Relaxed crystal structures

Li2MnSiO4 (Pc), relaxed in r2SCAN+U:
{"group": "Pc", "cell": {"a": 4.993, "b": 5.439, "c": 8.005, "beta": 128.47}, "sites": [["Li", "2a", 0, 0.1521, 0], ["Li", "2a", 0.2519, 0.3169, 0.7523], ["Mn", "2a", 0.7471, 0.3353, 0.2455], ["Si", "2a", 0.4948, 0.1694, 0.5008], ["O", "2a", 0.1732, 0.1721, 0.5068], ["O", "2a", 0.3752, 0.3209, 0.286], ["O", "2a", 0.5986, 0.1135, 0.9939], ["O", "2a", 0.8242, 0.3042, 0.7169]]}

LiMnO2 (I-42d), relaxed in r2SCAN+U:
{"group": "I-42d", "cell": {"a": 5.038, "c": 6.33}, "sites": [["Li", "4a", 0, 0, 0], ["Mn", "4b", 0, 0, 0.5], ["O", "8d", 0.2663, 0.25, 0.125]]}
